Relaxed point defects in K2ZnSnSe4 (I-42m)

Each is one defect in a periodic cell, named by the atoms that it adds and removes. Nearby atoms may have rearranged, and its site needn't be the most stable one. Unless it was free, the lattice is the bulk crystal's, which may come from another functional.

One Se vacancy (K12Se23Sn6Zn6, charge +2), loosely relaxed in r2SCAN:
47
Lattice="8.1034 8.1034 0 4.0517 4.0517 10.0699 12.1551 -4.0517 -3.3566" pbc="T T T"
Sn 16.246 0.043 -3.352
Se 9.526 -1.376 -1.696
Se 14.827 1.331 -1.667
K 4.191 0.008 -0.047
Zn 8.135 -0.031 -0.039
K 12.112 0.039 0.018
K 8.142 3.902 0
Sn 12.137 4.102 -0.005
K 16.006 4.193 -0.047
Sn 19.531 3.329 0.605
Se 9.491 1.277 1.614
Se 6.708 6.701 1.632
Se 14.994 -1.205 1.679
Se 5.388 2.674 1.677
Se 13.504 2.732 1.667
Se 10.777 5.457 1.691
Se 14.866 6.805 1.655
Se 18.847 5.394 1.808
Zn 4.044 4.038 3.238
K 8.257 3.853 3.313
Zn 12.156 4.072 3.325
K 16.147 4.138 3.345
Sn 8.121 0.011 3.35
K 12.206 0.086 3.371
K 12.192 8.056 3.379
Se 5.485 5.48 4.798
Se 6.76 1.372 5.037
Se 10.879 2.717 5.015
Se 13.487 5.422 4.97
Se 17.578 6.769 5.034
Se 14.928 1.408 5.083
Se 9.457 6.708 5.135
K 8.2 4.027 6.694
Sn 12.216 4.062 6.705
Sn 4.177 4.177 6.717
K 16.2 4.214 6.666
K 12.242 8.138 6.728
Zn 16.194 8.103 6.681
K 20.129 8.141 6.71
Zn 8.174 8.168 6.833
Se 17.5 9.474 8.324
Se 10.852 5.397 8.395
Se 6.802 6.799 8.4
Se 14.876 6.788 8.376
Se 9.527 9.524 8.415
Se 13.568 10.861 8.418
Zn 11.785 11.767 9.782

One Se vacancy (K12Se23Sn6Zn6, charge -2), relaxed in r2SCAN:
47
Lattice="8.1034 8.1034 0 4.0517 4.0517 10.0699 12.1551 -4.0517 -3.3566" pbc="T T T"
Se 14.857 1.351 -1.731
Se 13.511 5.417 -1.676
Se 10.834 2.748 -1.63
Se 9.468 -1.316 -1.534
Sn 20.579 4.397 -0.203
K 4.036 0.007 -0.028
K 16.372 3.946 0.024
K 8.136 4.133 0.005
Zn 8.114 0.02 0.07
K 12.076 0.054 0.066
Sn 12.174 4.108 0.056
Se 5.436 2.668 1.575
Se 9.431 1.393 1.728
Se 13.523 2.699 1.716
Se 18.893 5.399 1.704
Se 6.764 6.732 1.65
Se 14.912 6.74 1.732
Se 10.841 5.412 1.802
Sn 15.877 -0.142 3.266
Zn 3.997 3.926 3.303
K 12.231 -0.032 3.379
K 16.289 3.895 3.369
Zn 12.176 4.018 3.418
K 8.016 4.175 3.356
K 12.269 7.983 3.375
Sn 16.243 8.101 3.42
Se 2.505 2.388 4.404
Se 5.306 5.264 4.898
Se 21.629 5.432 4.915
Se 9.429 6.741 5.003
Se 6.758 1.337 5.104
Se 10.81 2.736 5.094
Se 13.531 5.364 5.057
Se 17.583 6.769 5.128
Se 14.8 1.551 5.377
Zn 23.916 7.762 6.437
Zn 8.108 8.104 6.58
K 7.963 4.145 6.681
K 16.24 4.093 6.744
K 12.063 8.16 6.673
Sn 12.193 4.046 6.786
Zn 16.216 8.118 6.756
K 20.317 8.144 6.769
Se 6.799 6.792 8.392
Se 10.83 5.403 8.482
Se 13.55 10.799 8.499
Sn 8.173 8.169 10.019

One Se vacancy (K12Se23Sn6Zn6, charge +1, atomic moments summing to 0.7 μB), loosely relaxed in r2SCAN:
47
Lattice="8.1034 8.1034 0 4.0517 4.0517 10.0699 12.1551 -4.0517 -3.3566" pbc="T T T"
Sn 16.259 0.055 -3.343
Se 9.506 -1.351 -1.667
Se 14.843 1.336 -1.652
K 4.164 0 -0.043
Zn 8.126 -0.017 -0.016
K 12.126 0.01 0.032
K 8.142 3.957 -0.003
Sn 12.145 4.1 0.001
K 16.048 4.172 -0.041
Sn 19.5 3.301 0.567
Se 6.741 6.727 1.517
Se 9.488 1.299 1.632
Se 5.392 2.691 1.694
Se 13.51 2.731 1.671
Se 10.798 5.443 1.713
Se 14.866 6.793 1.672
Se 18.883 5.428 1.793
Sn 16.283 0.08 3.325
K 8.229 3.895 3.32
Zn 4.078 4.076 3.306
Zn 12.162 4.065 3.339
K 16.206 4.086 3.346
Sn 8.129 0.007 3.359
K 12.211 0.058 3.369
Zn 20.325 4.121 3.434
K 12.171 8.072 3.39
Se 5.546 5.547 4.846
Se 6.765 1.367 5.041
Se 10.86 2.723 5.028
Se 2.763 2.764 4.953
Se 13.502 5.413 4.981
Se 14.847 1.395 5.079
Se 9.484 6.743 5.126
Se 17.576 6.773 5.058
K 8.149 4.074 6.697
Sn 12.203 4.07 6.715
K 16.197 4.178 6.669
K 12.212 8.143 6.722
Zn 16.197 8.107 6.692
K 20.182 8.144 6.712
Se 17.51 9.479 8.332
Se 10.849 5.4 8.417
Se 6.809 6.807 8.417
Se 14.883 6.78 8.385
Se 9.513 9.51 8.387
Se 13.557 10.783 8.406
Zn 11.783 11.76 9.698

One Se vacancy (K12Se23Sn6Zn6, charge -1, atomic moments summing to 0.7 μB), loosely relaxed in r2SCAN:
47
Lattice="8.1034 8.1034 0 4.0517 4.0517 10.0699 12.1551 -4.0517 -3.3566" pbc="T T T"
Se 14.821 1.314 -1.706
Se 9.477 -1.333 -1.603
Se 10.83 2.734 -1.636
Sn 20.617 4.417 -0.169
K 4.053 -0.027 -0.021
Zn 8.119 -0.002 0.049
K 16.332 4.028 0.008
K 8.113 4.06 0.037
Sn 12.177 4.096 0.042
K 12.09 0.06 0.067
Se 5.369 2.66 1.638
Se 9.429 1.372 1.703
Se 13.516 2.712 1.716
Se 18.916 5.4 1.692
Se 6.825 6.806 1.726
Se 14.897 6.756 1.719
Se 10.832 5.425 1.761
Sn 16.115 -0.043 3.255
Zn 4.003 3.996 3.317
K 16.296 3.988 3.337
K 12.162 -0.057 3.373
Zn 12.158 4.036 3.393
K 8.082 4.161 3.364
K 12.221 8.033 3.413
Sn 16.223 8.116 3.411
Se 2.588 2.568 4.755
Se 5.385 5.368 4.846
Se 13.526 5.362 5.036
Se 9.45 6.763 5.025
Se 6.747 1.354 5.098
Se 10.809 2.73 5.07
Se 17.553 6.758 5.11
Se 14.771 1.395 5.178
Zn 8.097 8.094 6.601
K 16.189 4.045 6.708
K 8.049 4.14 6.685
K 12.085 8.095 6.719
Zn 16.192 8.108 6.742
Sn 12.172 4.056 6.76
K 20.257 8.114 6.756
Se 9.459 9.457 8.33
Se 6.77 6.763 8.383
Se 17.548 9.46 8.372
Se 10.823 5.389 8.478
Se 13.525 10.735 8.458
Zn 11.719 11.715 9.76
Sn 8.125 8.125 10.032

One K vacancy (K11Se24Sn6Zn6, charge -1), relaxed in r2SCAN:
47
Lattice="8.1034 8.1034 0 4.0517 4.0517 10.0699 12.1551 -4.0517 -3.3566" pbc="T T T"
Sn 16.215 0.01 -3.353
Se 9.386 -1.415 -1.66
Se 14.939 1.401 -1.646
K 12.161 -0.008 -0.57
Zn 8.061 -0.051 -0.021
K 4.089 -0.024 -0.001
K 8.078 4.061 -0.015
Sn 12.128 4.059 -0.009
K 16.209 4.053 0.167
Se 1.371 1.271 1.602
Se 9.431 1.334 1.569
Se 5.429 2.706 1.691
Se 13.486 2.719 1.68
Se 10.782 5.42 1.69
Se 18.938 5.371 1.707
Se 6.767 6.755 1.693
Se 14.878 6.766 1.724
K 12.154 0.007 3.184
Zn 4.09 4.081 3.347
Zn 12.131 4.066 3.335
K 12.159 8.127 3.346
Sn 8.149 0.043 3.352
K 8.116 4.051 3.35
Sn 8.14 8.105 3.355
K 16.222 4.046 3.919
Se 6.763 1.373 5.044
Se 2.727 2.722 4.974
Se 10.83 2.715 5.014
Se 5.396 5.383 5.045
Se 13.427 5.425 4.984
Se 9.476 6.728 5.041
Se 17.611 6.831 5.049
Se 14.813 1.274 5.067
Sn 4.033 4.034 6.719
K 8.116 4.029 6.712
Sn 12.177 4.053 6.714
Zn 8.113 8.048 6.708
K 12.142 8.106 6.697
Zn 16.206 8.099 6.695
K 20.266 8.095 6.711
Se 14.831 6.821 8.348
Se 9.435 9.434 8.334
Se 10.798 5.393 8.408
Se 6.837 6.708 8.399
Se 17.541 9.437 8.363
Se 13.503 10.779 8.394
Zn 12.137 12.128 10.058

One Zn vacancy (K12Se24Sn6Zn5, charge -2), loosely relaxed in r2SCAN:
47
Lattice="8.1034 8.1034 0 4.0517 4.0517 10.0699 12.1551 -4.0517 -3.3566" pbc="T T T"
Se 14.86 1.356 -1.699
Se 10.826 2.702 -1.672
Se 9.432 -1.326 -1.589
Se 13.591 -2.61 -1.511
Se 18.796 2.592 -1.442
Sn 20.259 4.058 -0.091
K 3.708 -0.031 -0.012
Zn 8.054 0.025 0.037
K 12.214 0.009 0.015
K 16.182 4.011 0.019
Sn 12.172 4.05 0.023
K 8.128 4.424 -0.006
Se 9.428 1.353 1.646
Se 5.416 2.703 1.639
Se 13.506 2.706 1.739
Se 18.906 5.411 1.678
Se 14.85 6.77 1.687
Se 10.827 5.379 1.767
K 12.118 -0.03 3.34
K 16.26 4.068 3.338
Sn 16.204 0.002 3.419
Zn 4.043 4.039 3.358
K 8.062 4.03 3.372
Zn 12.168 4.02 3.402
Sn 16.221 8.104 3.38
K 12.161 8.162 3.367
Se 14.717 1.491 4.772
Se 21.593 5.388 4.939
Se 2.721 2.719 5.013
Se 18.941 2.737 4.981
Se 5.366 5.367 4.992
Se 13.496 5.381 5.047
Se 9.465 6.753 5.023
Se 6.772 1.332 5.091
Se 10.823 2.711 5.088
Se 17.571 6.739 5.075
Zn 8.105 8.102 6.622
K 16.188 3.73 6.706
K 8.114 4.105 6.692
Sn 20.276 4.073 6.683
K 12.127 8.076 6.695
Zn 16.217 8.074 6.728
K 20.614 8.115 6.713
Sn 12.15 4.076 6.775
Se 13.659 10.659 8.099
Se 17.551 9.435 8.361
Se 10.783 5.424 8.461

One Zn vacancy (K12Se24Sn6Zn5, charge -1, atomic moments summing to 0.6 μB), loosely relaxed in r2SCAN:
47
Lattice="8.1034 8.1034 0 4.0517 4.0517 10.0699 12.1551 -4.0517 -3.3566" pbc="T T T"
Se 14.859 1.352 -1.722
Se 9.436 -1.329 -1.61
Se 13.573 -2.629 -1.43
Se 18.831 2.63 -1.401
K 3.803 -0.029 -0.014
Zn 8.061 0.018 0.033
K 12.137 0.064 0.016
Sn 12.15 4.076 -0.002
K 16.141 4.072 0.014
K 8.127 4.335 -0.008
Sn 20.256 4.051 0.082
Se 9.438 1.355 1.638
Se 5.409 2.706 1.618
Se 13.482 2.727 1.69
Se 14.853 6.757 1.678
Se 10.821 5.389 1.754
Se 18.903 5.412 1.766
K 12.136 -0.008 3.337
Zn 4.051 4.045 3.291
K 16.231 4.05 3.333
K 8.124 3.989 3.371
Zn 12.173 4.022 3.389
K 12.215 8.089 3.374
Sn 16.234 8.089 3.362
Se 14.74 1.462 4.786
Se 2.728 2.727 4.906
Se 5.365 5.363 4.906
Se 6.781 1.32 5.049
Se 13.517 5.379 5.031
Se 10.827 2.693 5.067
Se 9.469 6.748 5.112
Se 17.562 6.749 5.079
K 16.186 3.819 6.704
K 8.107 4.069 6.685
Sn 20.271 4.068 6.664
Zn 8.098 8.096 6.716
K 12.152 8.082 6.691
Zn 16.201 8.094 6.726
K 20.527 8.122 6.709
Sn 4.056 4.056 6.755
Sn 12.157 4.067 6.752
Se 13.63 10.681 8.118
Se 9.462 9.46 8.327
Se 17.548 9.461 8.35
Se 10.799 5.405 8.446
Se 6.756 6.754 8.37
Se 14.849 6.766 8.389

One Sn vacancy (K12Se24Sn5Zn6, charge -4), relaxed in r2SCAN:
47
Lattice="8.1034 8.1034 0 4.0517 4.0517 10.0699 12.1551 -4.0517 -3.3566" pbc="T T T"
Zn 20.214 4.049 -2.815
Se 9.221 -1.119 -1.934
Se 14.859 1.339 -1.667
Se 10.833 2.677 -1.664
K 12.02 -0.538 -0.057
K 3.945 0.038 0.001
Zn 8.111 -0.033 -0.029
Zn 16.179 -0.01 -0.007
Sn 12.221 4.007 -0.004
K 8.077 4.155 0.001
K 16.733 4.189 -0.044
Se 1.473 1.465 1.467
Se 6.606 6.586 1.505
Se 9.464 1.308 1.644
Se 17.511 1.313 1.655
Se 5.404 2.692 1.733
Se 13.546 2.674 1.697
Se 10.842 5.358 1.657
Se 14.891 6.741 1.683
Se 18.924 5.385 1.897
K 12.134 -0.098 3.323
Zn 12.173 4.008 3.342
K 16.333 4.057 3.335
K 11.774 8.104 3.345
Sn 16.2 0.001 3.44
K 8.105 4.389 3.355
Sn 16.242 8.083 3.361
Se 13.478 5.449 4.922
Se 6.754 1.351 5.03
Se 14.801 1.395 4.986
Se 2.718 2.717 5.048
Se 10.747 2.725 4.961
Se 17.524 6.785 5.155
Se 9.791 6.412 5.34
Sn 11.685 4.532 6.547
Zn 8.214 8.007 6.506
K 8.01 4.028 6.719
K 16.201 3.956 6.68
Zn 16.158 8.128 6.73
K 20.345 8.109 6.685
K 12.211 8.178 6.712
Se 6.857 6.782 8.301
Se 9.467 9.391 8.268
Se 13.562 10.75 8.334
Se 17.557 9.441 8.359
Se 10.714 5.498 8.727
Sn 8.156 8.111 10.038

One Sn vacancy (K12Se24Sn5Zn6, charge -3, atomic moments summing to 0.6 μB), relaxed in r2SCAN:
47
Lattice="8.1034 8.1034 0 4.0517 4.0517 10.0699 12.1551 -4.0517 -3.3566" pbc="T T T"
Zn 12.149 -4.029 -3.317
Se 9.235 -1.135 -1.927
Se 10.824 2.684 -1.659
Se 14.854 1.33 -1.62
K 12.008 -0.577 -0.056
K 4.014 -0.011 0.027
Zn 8.12 -0.044 -0.016
Zn 16.174 -0.017 0.02
Sn 4.069 4.032 0.032
Sn 12.223 3.998 0.002
K 8.122 4.074 0.03
K 16.753 4.203 -0.04
Se 1.379 1.363 1.396
Se 6.733 6.728 1.386
Se 17.533 1.338 1.637
Se 10.835 5.367 1.642
Se 14.849 -1.353 1.689
Se 9.477 1.29 1.656
Se 13.547 2.677 1.71
Se 14.905 6.727 1.694
Se 5.402 2.698 1.775
Se 18.976 5.334 1.938
K 12.121 -0.095 3.336
Zn 12.165 4.028 3.336
K 16.33 4.077 3.35
Sn 16.198 0.013 3.357
K 8.124 4.421 3.358
K 11.759 8.085 3.353
Sn 16.229 8.093 3.373
Se 13.469 5.458 4.926
Se 6.74 1.364 5.037
Se 14.82 1.385 4.963
Se 10.744 2.744 4.96
Se 17.518 6.786 5.157
Se 9.776 6.438 5.379
Sn 11.71 4.514 6.567
Zn 8.227 7.965 6.563
K 8.031 4.021 6.731
K 16.144 4.022 6.699
Zn 16.148 8.128 6.729
K 12.203 8.174 6.733
K 20.26 8.172 6.698
Se 13.526 10.788 8.324
Se 6.827 6.75 8.394
Se 9.467 9.421 8.424
Se 17.544 9.441 8.363
Se 10.724 5.483 8.737

One interstitial Se atom (K12Se25Sn6Zn6, charge -2), relaxed in r2SCAN:
49
Lattice="8.1034 8.1034 0 4.0517 4.0517 10.0699 12.1551 -4.0517 -3.3566" pbc="T T T"
Se 13.488 -2.7 -1.737
Se 9.495 -1.402 -1.734
Se 14.833 1.383 -1.685
Se 10.994 2.508 -1.657
Se 18.864 2.761 -1.734
K 12.257 -0.041 -0.058
K 8.217 3.992 -0.085
Sn 20.18 4.122 -0.057
K 16.113 4.214 -0.055
K 4.148 -0.054 0.031
Zn 16.194 0.083 -0.003
Sn 12.191 3.996 -0.014
Zn 8.263 -0.006 0.057
Se 9.752 1.402 1.329
Se 17.407 1.657 1.559
Se 5.397 2.808 1.63
Se 18.866 5.485 1.645
Se 14.956 6.877 1.65
Se 14.765 -1.238 1.656
Se 13.586 2.742 1.706
Se 10.878 5.42 1.671
K 8.278 4.142 3.195
K 12.134 0.103 3.285
Zn 12.17 4.023 3.328
Zn 20.127 4.116 3.305
K 16.169 4.244 3.323
Sn 8.135 0.435 3.368
K 12.195 8.236 3.354
Se 14.933 1.33 4.938
Se 17.673 6.755 4.942
Se 10.779 2.726 5.01
Se 18.888 2.723 4.978
Se 13.443 5.362 4.997
Se 21.477 5.473 4.951
Se 9.342 6.784 4.979
Se 6.198 2.699 5.051
Se 14.324 8.569 5.702
Sn 4.282 3.965 6.607
K 16.219 4.005 6.627
K 20.258 8.11 6.635
Zn 16.157 0.042 6.661
Sn 12.167 4.017 6.714
Sn 20.207 4.099 6.669
Zn 16.42 7.801 6.734
K 8.234 4.222 6.813
K 11.59 8.04 6.782
Se 17.52 9.411 8.3
Se 10.843 5.352 8.443
Se 13.507 10.82 8.581

One interstitial Se atom (K12Se25Sn6Zn6, charge -1, atomic moments summing to 0.7 μB), relaxed in r2SCAN:
49
Lattice="8.1034 8.1034 0 4.0517 4.0517 10.0699 12.1551 -4.0517 -3.3566" pbc="T T T"
Se 13.473 -2.673 -1.752
Se 9.477 -1.372 -1.699
Se 14.818 1.388 -1.699
Se 18.878 2.767 -1.712
Se 10.88 2.598 -1.595
K 16.137 4.15 -0.059
K 4.099 -0.001 -0.002
Zn 8.185 -0.002 0.009
K 12.21 0.011 -0.031
Zn 16.176 0.07 -0.021
K 8.122 4.065 -0.042
Sn 12.187 4.052 0.009
Sn 20.2 4.145 -0.047
Se 9.594 1.422 1.431
Se 14.767 -1.236 1.648
Se 17.434 1.6 1.57
Se 5.375 2.809 1.634
Se 14.934 6.802 1.622
Se 13.547 2.737 1.707
Se 10.887 5.467 1.686
Se 18.865 5.483 1.659
K 8.312 4.213 3.205
Sn 8.192 0.116 3.343
K 12.152 0.083 3.316
Zn 12.158 4.039 3.342
K 16.173 4.129 3.334
Zn 20.16 4.122 3.31
K 12.116 8.249 3.321
Se 21.523 5.455 4.949
Se 14.911 1.331 4.958
Se 6.254 2.738 4.996
Se 10.782 2.724 5.013
Se 18.884 2.731 4.964
Se 13.465 5.357 4.999
Se 17.684 6.654 5.016
Se 9.398 6.841 4.993
Se 14.514 8.539 5.422
Sn 4.229 3.99 6.62
Zn 16.16 0.032 6.664
Sn 12.164 4.028 6.712
K 16.189 3.998 6.662
Sn 20.205 4.1 6.657
K 20.301 8.117 6.653
K 8.251 4.263 6.788
Zn 16.432 7.778 6.807
K 11.788 8.089 6.775
Se 17.531 9.414 8.298
Se 10.843 5.389 8.427
Se 13.495 10.813 8.524

One interstitial K atom (K13Se24Sn6Zn6, charge +1), loosely relaxed in r2SCAN:
49
Lattice="8.1034 8.1034 0 4.0517 4.0517 10.0699 12.1551 -4.0517 -3.3566" pbc="T T T"
Se 13.461 -2.669 -1.747
Se 14.717 1.491 -1.709
Se 9.488 -1.283 -1.61
Se 10.855 2.732 -1.582
K 4.055 0.079 -0.171
Zn 15.891 0.079 -0.063
Sn 12.416 4.035 -0.092
K 7.981 4.06 -0.063
Zn 8.093 0.069 0.019
K 12.088 0.065 0.02
K 16.272 4.129 -0.03
Sn 20.254 4.196 0.024
Zn 8.109 8.094 -0.003
Se 4.976 2.66 1.49
Se 11.39 5.635 1.536
Se 17.406 1.38 1.594
Se 13.664 2.643 1.647
Se 14.808 -1.315 1.68
Se 18.841 5.526 1.673
Se 14.927 6.803 1.668
Se 9.324 1.504 1.751
Se 6.871 6.696 1.758
K 9.279 4.745 3.204
Zn 12.5 4.078 3.303
K 16.22 4.078 3.334
Zn 20.148 4.216 3.349
Sn 16.162 0.03 3.367
K 12.152 0.075 3.353
K 6.916 3.363 3.443
Sn 16.252 8.043 3.418
K 12.173 8.194 3.36
Se 18.811 2.785 4.893
Se 10.981 2.786 4.963
Se 13.593 5.449 5.033
Se 21.529 5.479 5.006
Se 17.672 6.703 5.04
Se 14.846 1.368 5.089
Se 9.477 7.012 5.155
Se 14.848 9.164 5.257
Sn 20.03 4.2 6.593
K 16.159 4.043 6.713
K 8.146 4.073 6.67
Sn 12.242 4.109 6.727
K 12.139 8.128 6.744
K 20.379 8.149 6.713
Zn 16.344 7.919 6.769
Se 17.7 9.422 8.216
Se 10.823 5.435 8.386
Se 13.495 10.823 8.38

One interstitial Zn atom (K12Se24Sn6Zn7, charge +2), relaxed in r2SCAN:
49
Lattice="8.1034 8.1034 0 4.0517 4.0517 10.0699 12.1551 -4.0517 -3.3566" pbc="T T T"
Zn 11.157 -3.062 -2.808
Se 9.562 -1.442 -1.709
Se 14.888 1.315 -1.562
Sn 12.124 4.097 -0.075
K 4.288 0.037 -0.029
K 12.184 0.029 0.025
K 8.042 3.82 -0.033
K 16.17 4.031 0.026
Zn 8.069 0.009 0.081
Sn 4.079 4.033 0.083
Zn 9.147 7.044 0.559
Se 1.294 1.258 1.613
Se 9.478 1.302 1.632
Se 13.451 2.752 1.633
Se 10.75 5.468 1.649
Se 14.899 6.72 1.674
Se 6.852 6.813 1.656
Se 5.423 2.681 1.777
Se 18.91 5.389 1.783
K 12.155 -0.056 3.356
Sn 8.117 0 3.356
Zn 12.287 3.888 3.428
K 8.116 4.004 3.381
K 16.265 4.02 3.362
K 12.199 8.103 3.383
Zn 4.06 4.006 3.455
Sn 8.136 8.099 3.543
Se 6.76 1.338 5.039
Se 14.748 1.437 4.967
Se 10.841 2.67 5.012
Se 13.521 5.364 4.963
Se 17.566 6.743 5.021
Se 2.713 2.691 5.117
Se 5.386 5.365 5.087
Se 9.494 6.708 5.122
K 8.11 4.038 6.709
Sn 12.236 3.987 6.661
K 16.305 4.254 6.689
K 20.071 7.985 6.688
K 12.17 8.07 6.707
Zn 16.19 8.091 6.675
Sn 4.061 4.032 6.814
Zn 8.111 8.059 6.815
Se 17.548 9.447 8.312
Se 13.623 10.673 8.315
Se 10.911 5.285 8.386
Se 14.849 6.76 8.354
Se 9.466 9.403 8.422
Se 6.788 6.723 8.469

One interstitial Zn atom (K12Se24Sn6Zn7, charge +1, atomic moments summing to 0.7 μB), relaxed in r2SCAN:
49
Lattice="8.1034 8.1034 0 4.0517 4.0517 10.0699 12.1551 -4.0517 -3.3566" pbc="T T T"
Zn 11.195 -3.088 -2.823
Se 9.567 -1.45 -1.73
Se 14.885 1.313 -1.555
Sn 12.136 4.084 -0.068
K 12.186 -0.058 0.034
K 4.261 0.052 -0.024
K 8.027 3.85 -0.027
K 16.25 4.029 0.035
Zn 8.089 -0.012 0.088
Sn 4.076 4.033 0.072
Zn 9.116 7.086 0.549
Se 1.358 1.312 1.416
Se 6.805 6.765 1.481
Se 9.479 1.305 1.645
Se 13.451 2.749 1.646
Se 10.753 5.46 1.638
Se 14.89 6.722 1.687
Se 5.418 2.68 1.779
Se 18.853 5.434 1.917
K 12.153 -0.065 3.369
Zn 12.239 3.938 3.4
K 16.269 4.026 3.375
K 8.103 4.078 3.384
K 12.115 8.108 3.384
Sn 16.227 8.094 3.369
Zn 4.06 4.005 3.455
Sn 8.137 8.108 3.574
Se 14.745 1.444 4.942
Se 6.756 1.342 5.037
Se 10.838 2.673 5.004
Se 13.518 5.368 4.96
Se 2.717 2.689 5.119
Se 5.389 5.363 5.086
Se 17.555 6.751 5.07
Se 9.535 6.653 5.244
K 8.122 4.049 6.717
Sn 12.227 3.995 6.659
K 16.317 4.217 6.696
K 20.104 7.974 6.695
K 12.155 8.06 6.714
Zn 16.185 8.1 6.685
Sn 4.068 4.028 6.822
Zn 8.115 8.059 6.786
Se 17.555 9.445 8.325
Se 13.638 10.659 8.302
Se 10.923 5.273 8.42
Se 14.854 6.752 8.365
Se 9.462 9.4 8.417
Se 6.797 6.731 8.45

One interstitial Sn atom (K12Se24Sn7Zn6, charge +4), loosely relaxed in r2SCAN:
49
Lattice="8.1034 8.1034 0 4.0517 4.0517 10.0699 12.1551 -4.0517 -3.3566" pbc="T T T"
Se 14.768 1.448 -1.8
Se 9.487 -1.352 -1.699
Se 10.894 2.634 -1.673
Zn 8.112 0.007 -0.066
K 4.023 -0.075 -0.041
K 11.957 -0.14 -0.044
Sn 12.279 3.98 -0.034
K 8.194 4.116 -0.044
K 16.329 4.316 -0.041
Zn 8.137 8.06 0.091
Zn 15.124 1.117 0.527
Se 5.578 2.556 1.389
Se 9.467 1.379 1.572
Se 14.848 6.802 1.622
Se 1.396 1.298 1.683
Se 13.655 2.623 1.685
Se 10.948 5.293 1.655
Se 6.813 6.706 1.726
Se 18.95 5.371 1.76
Sn 8.149 0.021 3.213
K 8.517 4.138 3.31
K 12.074 7.766 3.309
K 12.086 0.051 3.378
K 16.202 4.168 3.383
Sn 8.147 8.088 3.407
Zn 12.085 4.133 3.503
Sn 5.154 2.994 3.798
Se 5.402 5.332 4.899
Se 6.753 1.442 4.977
Se 2.835 2.771 4.958
Se 13.546 5.384 5.016
Se 17.541 6.803 4.959
Se 14.861 1.363 5.119
Se 10.864 2.684 5.059
Se 9.497 6.745 5.107
K 16.214 3.959 6.708
K 8.241 4.077 6.749
Sn 12.186 4.075 6.739
Sn 20.224 4.112 6.653
K 12.191 8.002 6.745
Zn 8.134 8.073 6.74
K 20.375 8.098 6.716
Sn 4.11 4.091 6.936
Zn 16.555 7.746 6.916
Se 17.621 9.403 8.333
Se 10.814 5.424 8.422
Se 6.759 6.75 8.392
Se 9.465 9.46 8.361
Se 13.582 10.763 8.425

One interstitial Sn atom (K12Se24Sn7Zn6, charge +2), loosely relaxed in r2SCAN:
49
Lattice="8.1034 8.1034 0 4.0517 4.0517 10.0699 12.1551 -4.0517 -3.3566" pbc="T T T"
Se 9.465 -1.327 -1.652
Se 13.414 -2.715 -1.649
Se 14.695 1.437 -1.599
K 4.1 -0.021 -0.175
Sn 12.415 3.984 -0.147
Zn 8.061 0.01 -0.04
K 11.941 0.011 0.045
K 16.285 4.107 -0.014
Zn 15.575 -0.025 0.123
K 8.088 4.052 0.054
Sn 20.209 4.14 0.129
Zn 8.097 8.067 0.078
Se 11.294 5.52 1.468
Se 13.661 2.587 1.605
Se 14.859 6.742 1.604
Se 9.312 1.436 1.669
Se 14.643 -1.451 1.846
Se 4.785 2.475 1.759
Se 18.79 5.45 1.793
Se 6.828 6.691 1.813
Zn 12.46 4.028 3.258
K 9.276 4.725 3.306
Sn 16.201 8.017 3.287
K 12.093 0.06 3.387
Sn 6.574 3.345 3.405
K 16.19 3.997 3.376
K 12.016 7.957 3.417
Zn 20.125 4.173 3.48
Se 10.992 2.727 4.945
Se 6.584 1.18 5.01
Se 5.213 5.174 4.969
Se 13.579 5.415 4.989
Se 17.562 6.732 4.989
Se 14.852 1.33 5.129
Se 18.816 2.736 5.063
Se 21.534 5.427 5.145
Se 9.416 6.964 5.285
K 8.134 4.034 6.629
K 16.146 4.025 6.746
Sn 12.223 4.083 6.698
Sn 20.047 4.169 6.729
Zn 16.357 7.958 6.723
K 20.365 8.138 6.731
Sn 3.925 3.907 6.848
K 12.142 8.06 6.805
Se 17.681 9.423 8.171
Se 10.81 5.413 8.367
Se 14.916 6.786 8.36
Se 13.489 10.743 8.47

One interstitial Sn atom (K12Se24Sn7Zn6, charge +3, atomic moments summing to 0.7 μB), loosely relaxed in r2SCAN:
49
Lattice="8.1034 8.1034 0 4.0517 4.0517 10.0699 12.1551 -4.0517 -3.3566" pbc="T T T"
Se 9.495 -1.352 -1.692
Se 14.838 1.378 -1.748
Se 10.895 2.648 -1.705
K 4.021 -0.09 -0.063
Zn 8.124 0.001 -0.058
Sn 12.274 3.989 -0.06
K 8.209 4.121 -0.06
K 11.984 -0.116 -0.037
K 16.329 4.282 -0.038
Zn 8.145 8.06 0.113
Zn 15.159 1.074 0.606
Se 5.681 2.45 1.188
Se 9.469 1.37 1.585
Se 14.866 6.789 1.623
Se 1.418 1.298 1.704
Se 17.497 1.386 1.715
Se 13.635 2.639 1.664
Se 10.945 5.29 1.656
Se 18.942 5.396 1.735
Se 6.818 6.701 1.749
Se 14.857 -1.244 1.771
Sn 8.13 0.033 3.247
K 8.47 4.123 3.313
K 12.094 7.785 3.305
K 12.1 0.052 3.382
K 16.21 4.145 3.381
Sn 8.152 8.094 3.414
Zn 12.119 4.103 3.473
Sn 16.228 0.047 3.605
Sn 5.086 3.045 3.685
Se 6.736 1.431 4.973
Se 10.868 2.68 5.038
Se 18.914 2.713 5.015
Se 13.559 5.375 4.994
Se 21.604 5.421 4.985
Se 17.556 6.791 4.953
Se 9.496 6.747 5.108
Se 14.861 1.373 5.198
K 16.254 3.973 6.716
K 8.202 4.076 6.728
Sn 12.203 4.06 6.716
K 12.188 8.037 6.725
Zn 8.11 8.099 6.728
K 20.367 8.067 6.722
Zn 16.496 7.818 6.841
Se 17.621 9.408 8.311
Se 10.837 5.405 8.397
Se 13.568 10.773 8.451
Sn 8.135 8.103 10.014
